Relaxed structures from a DFT study of Fe on Ga's site next to a vacancy of Ga in GaN (P63mc)

They can include metastable forms, forms that only their symmetry keeps from distorting, and reference structures, such as a clean host or a free molecule. Many lattices were held, and may come from another functional. Learned potentials proposed many of the starting structures, and made any amorphous part.

A supercell with the defect (1 Fe, 76 Ga and 78 N atoms, charge -2, net moment 6 μB), relaxed in HSE06:
155
Lattice="11.1438 -2.7574 5.1846 -1.592 -8.2721 10.3692 6.3679 -5.5148 -10.3692" pbc="T T T"
N 7.985 -6.462 -8.409
Ga 6.364 -7.331 -7.787
N 9.556 -7.356 -5.82
N 12.729 -7.354 -5.825
N 6.367 -7.349 -5.827
N 4.772 -4.595 -5.826
Ga 6.367 -9.184 -5.19
Ga 4.775 -6.419 -5.197
Ga 7.96 -6.428 -5.192
Ga 11.144 -6.433 -5.182
N 6.367 -9.188 -3.239
N 9.551 -9.193 -3.231
N 12.728 -9.191 -3.229
N 15.896 -9.206 -3.225
N 4.772 -6.436 -3.242
N 7.963 -6.44 -3.233
N 11.138 -6.439 -3.227
N 3.18 -3.677 -3.231
N 6.364 -3.703 -3.22
Ga 4.769 -10.105 -2.589
Ga 7.957 -10.113 -2.603
Ga 11.142 -10.112 -2.592
Ga 14.324 -10.11 -2.593
Ga 9.55 -7.356 -2.591
Ga 6.364 -7.347 -2.603
Ga 12.745 -7.344 -2.594
Ga 15.946 -7.318 -2.607
Ga 4.777 -4.596 -2.597
Ga 7.949 -4.597 -2.594
N 6.406 -12.886 -0.665
N 4.767 -10.07 -0.662
N 7.962 -10.113 -0.652
N 3.184 -7.333 -0.66
N 6.371 -7.34 -0.653
N 11.142 -10.107 -0.637
N 14.323 -10.11 -0.638
N 9.55 -7.355 -0.633
N 12.734 -7.351 -0.637
N 4.774 -4.596 -0.637
N 7.963 -4.597 -0.634
N 11.141 -4.599 -0.636
N 3.184 -1.845 -0.637
Fe 4.777 -11.952 0.031
Ga 7.958 -11.953 -0.001
Ga 11.145 -11.947 0.001
Ga 14.328 -11.946 -0.003
Ga 3.183 -9.185 0.049
Ga 6.342 -9.198 -0.046
Ga 9.544 -9.196 0.004
Ga 12.735 -9.187 -0.002
Ga 4.77 -6.438 -0.003
Ga 7.954 -6.434 0.004
Ga 11.145 -6.434 0.002
Ga 14.339 -6.424 -0.01
Ga 3.184 -3.677 0
Ga 6.366 -3.671 -0.013
Ga 9.554 -3.678 -0.001
Ga 1.596 -0.91 0.011
N 9.56 -14.71 1.947
N 4.79 -12.14 1.865
N 14.324 -11.947 1.942
N 12.735 -9.189 1.95
N 3.056 -9.1 1.896
N 6.596 -9.062 1.865
N 6.37 -3.674 1.95
N 9.553 -3.678 1.949
N 7.97 -11.961 1.954
N 11.145 -11.948 1.952
N 9.562 -9.197 1.96
N 1.58 -6.394 1.96
N 4.773 -6.423 1.952
N 7.962 -6.425 1.96
N 11.14 -6.435 1.958
N 3.19 -3.679 1.955
Ga 6.345 -12.86 2.587
Ga 9.556 -12.876 2.594
Ga 12.738 -12.871 2.589
Ga 7.983 -10.153 2.624
Ga 11.155 -10.114 2.601
Ga 14.33 -10.11 2.591
Ga 3.18 -7.389 2.582
Ga 9.547 -7.356 2.597
Ga 12.738 -7.351 2.594
Ga 6.343 -7.316 2.623
Ga 1.586 -4.582 2.592
Ga 4.775 -4.597 2.59
Ga 7.962 -4.586 2.596
Ga 11.144 -4.591 2.596
Ga 3.193 -1.844 2.591
Ga 6.374 -1.837 2.59
N 14.292 -15.64 4.518
N 6.378 -12.876 4.549
N 9.555 -12.869 4.548
N 12.731 -12.874 4.524
N 1.588 -10.109 4.544
N 3.182 -7.341 4.547
N 12.732 -7.349 4.547
N 1.59 -4.587 4.548
N 4.778 -4.596 4.548
N 7.958 -4.599 4.548
N 11.142 -4.59 4.549
N 7.974 -10.114 4.559
N 11.152 -10.112 4.551
N 9.553 -7.353 4.551
N 6.371 -7.345 4.558
N 4.794 -10.105 4.705
Ga 4.779 -11.907 5.143
Ga 3.225 -9.211 5.138
Ga 12.739 -14.701 5.185
Ga 7.955 -11.954 5.19
Ga 11.159 -11.956 5.198
Ga 6.341 -9.211 5.176
Ga 9.559 -9.195 5.192
Ga 12.747 -9.193 5.199
Ga 1.598 -6.437 5.172
Ga 4.768 -6.442 5.186
Ga 7.958 -6.434 5.19
Ga 11.144 -6.426 5.187
Ga 3.186 -3.677 5.183
Ga 6.369 -3.675 5.185
Ga 9.55 -3.661 5.197
N 12.728 -14.706 7.134
N 7.951 -11.952 7.146
N 11.115 -11.956 7.144
N 3.162 -9.179 7.148
N 9.557 -9.19 7.143
N 1.591 -6.429 7.127
N 4.774 -6.433 7.143
N 7.956 -6.435 7.142
N 11.137 -6.42 7.14
N 6.392 -9.18 7.164
Ga 4.772 -10.113 7.715
Ga 9.547 -12.868 7.777
Ga 12.79 -12.848 7.761
Ga 1.592 -10.105 7.774
Ga 7.964 -10.109 7.778
Ga 11.16 -10.118 7.766
Ga 0.004 -7.355 7.771
Ga 3.177 -7.358 7.773
Ga 6.368 -7.356 7.779
Ga 9.553 -7.351 7.773
N 4.777 -10.111 9.707
N 7.966 -10.113 9.734
N 11.145 -10.11 9.726
N 9.552 -7.351 9.727
N 3.193 -7.348 9.733
N 6.369 -7.348 9.733
Ga 11.155 -11.954 10.358
Ga 3.188 -9.195 10.353
Ga 6.363 -9.195 10.35
Ga 9.557 -9.192 10.366
N 11.136 -11.952 12.315
N 6.366 -9.192 12.304
N 9.552 -9.189 12.316
Ga 7.957 -10.108 12.957

A supercell with the defect (1 Fe, 76 Ga and 78 N atoms, charge -2, net moment 4 μB), relaxed in HSE06:
155
Lattice="11.1438 -2.7574 5.1846 -1.592 -8.2721 10.3692 6.3679 -5.5148 -10.3692" pbc="T T T"
N 7.963 -6.436 -8.414
Ga 6.37 -7.352 -7.773
N 12.613 -7.442 -5.881
N 6.363 -7.358 -5.82
N 9.527 -7.346 -5.817
N 4.802 -4.615 -5.793
Ga 6.371 -9.192 -5.186
Ga 11.203 -6.451 -5.198
Ga 4.774 -6.438 -5.175
Ga 7.959 -6.436 -5.183
N 3.181 -3.679 -3.252
N 6.373 -9.191 -3.231
N 9.551 -9.193 -3.233
N 12.731 -9.204 -3.229
N 15.923 -9.204 -3.223
N 4.775 -6.441 -3.221
N 7.957 -6.435 -3.227
N 11.14 -6.436 -3.23
N 6.373 -3.674 -3.226
N 14.341 -6.445 -3.047
Ga 4.769 -10.102 -2.595
Ga 7.963 -10.108 -2.594
Ga 11.149 -10.107 -2.599
Ga 14.318 -10.101 -2.591
Ga 6.367 -7.352 -2.588
Ga 9.563 -7.349 -2.6
Ga 12.773 -7.337 -2.63
Ga 15.891 -7.339 -2.599
Ga 4.77 -4.595 -2.606
Ga 7.964 -4.596 -2.597
N 6.374 -12.867 -0.637
N 4.791 -10.086 -0.645
N 7.963 -10.106 -0.638
N 11.14 -10.116 -0.642
N 14.324 -10.111 -0.637
N 9.549 -7.353 -0.638
N 12.711 -7.372 -0.62
N 3.212 -7.318 -0.628
N 6.378 -7.343 -0.634
N 4.783 -4.58 -0.649
N 7.964 -4.594 -0.646
N 11.145 -4.597 -0.639
N 3.18 -1.839 -0.649
Ga 14.325 -6.438 -0.065
Ga 11.141 -11.95 0
Fe 4.77 -11.933 0.009
Ga 7.965 -11.941 0.007
Ga 14.326 -11.946 -0.001
Ga 6.369 -9.182 0.003
Ga 9.557 -9.19 0.001
Ga 12.73 -9.193 0.006
Ga 4.783 -6.417 0.002
Ga 7.966 -6.429 0.001
Ga 11.148 -6.439 -0.002
Ga 3.187 -3.677 -0.002
Ga 6.372 -3.669 -0.005
Ga 1.59 -0.925 0.003
N 9.547 -14.699 1.931
N 11.135 -11.951 1.934
N 14.338 -11.949 1.933
N 6.374 -3.683 1.931
N 9.549 -3.68 1.939
N 4.789 -11.95 1.971
N 7.962 -11.947 1.956
N 3.194 -9.182 1.959
N 6.371 -9.189 1.958
N 9.554 -9.193 1.955
N 12.735 -9.203 1.963
N 1.594 -6.432 1.952
N 4.781 -6.426 1.958
N 7.963 -6.435 1.956
N 11.14 -6.433 1.96
N 3.19 -3.674 1.953
Ga 6.372 -12.87 2.599
Ga 9.563 -12.874 2.596
Ga 12.736 -12.866 2.646
Ga 4.767 -10.108 2.591
Ga 7.962 -10.111 2.595
Ga 11.146 -10.129 2.61
Ga 14.326 -10.126 2.611
Ga 3.187 -7.357 2.586
Ga 9.553 -7.356 2.596
Ga 12.741 -7.358 2.582
Ga 6.367 -7.35 2.592
Ga 1.6 -4.597 2.59
Ga 4.79 -4.585 2.605
Ga 7.953 -4.589 2.589
Ga 11.136 -4.594 2.593
Ga 3.2 -1.832 2.607
Ga 6.368 -1.836 2.642
N 14.54 -15.735 4.469
N 9.553 -12.866 4.544
N 12.752 -12.701 4.489
N 7.956 -10.111 4.549
N 3.179 -7.359 4.547
N 6.365 -7.361 4.548
N 12.74 -7.353 4.543
N 1.593 -4.597 4.546
N 7.953 -4.606 4.542
N 11.144 -4.606 4.55
N 6.375 -12.867 4.553
N 1.588 -10.089 4.562
N 4.774 -10.111 4.552
N 11.122 -10.088 4.555
N 9.544 -7.348 4.55
N 4.764 -4.631 4.551
Ga 4.779 -11.955 5.185
Ga 7.978 -11.959 5.183
Ga 11.188 -11.986 5.172
Ga 14.295 -11.96 5.178
Ga 3.173 -9.197 5.18
Ga 6.365 -9.198 5.182
Ga 9.549 -9.19 5.186
Ga 12.737 -9.206 5.173
Ga 1.592 -6.435 5.177
Ga 4.768 -6.442 5.184
Ga 7.95 -6.432 5.184
Ga 11.148 -6.445 5.182
Ga 3.198 -3.668 5.174
Ga 9.529 -3.716 5.21
Ga 6.363 -3.636 5.177
N 7.963 -11.949 7.14
N 11.143 -11.945 7.14
N 3.183 -9.192 7.14
N 6.368 -9.192 7.136
N 9.549 -9.188 7.142
N 1.588 -6.434 7.136
N 4.771 -6.441 7.139
N 7.959 -6.434 7.138
N 11.149 -6.436 7.137
Ga 12.74 -12.912 7.735
Ga 9.568 -12.877 7.765
Ga 1.587 -10.12 7.761
Ga 4.775 -10.11 7.774
Ga 7.961 -10.113 7.774
Ga 11.148 -10.121 7.766
Ga -0.008 -7.35 7.772
Ga 3.18 -7.355 7.774
Ga 6.367 -7.353 7.774
Ga 9.553 -7.351 7.772
N 4.776 -10.103 9.722
N 7.958 -10.108 9.727
N 11.141 -10.106 9.727
N 3.178 -7.351 9.722
N 6.367 -7.351 9.721
N 9.554 -7.349 9.723
Ga 7.964 -11.952 10.358
Ga 11.147 -11.949 10.363
Ga 3.18 -9.19 10.366
Ga 6.362 -9.185 10.373
Ga 9.553 -9.186 10.357
N 11.135 -11.945 12.327
N 6.362 -9.187 12.311
N 9.552 -9.186 12.308
Ga 7.936 -10.098 12.917
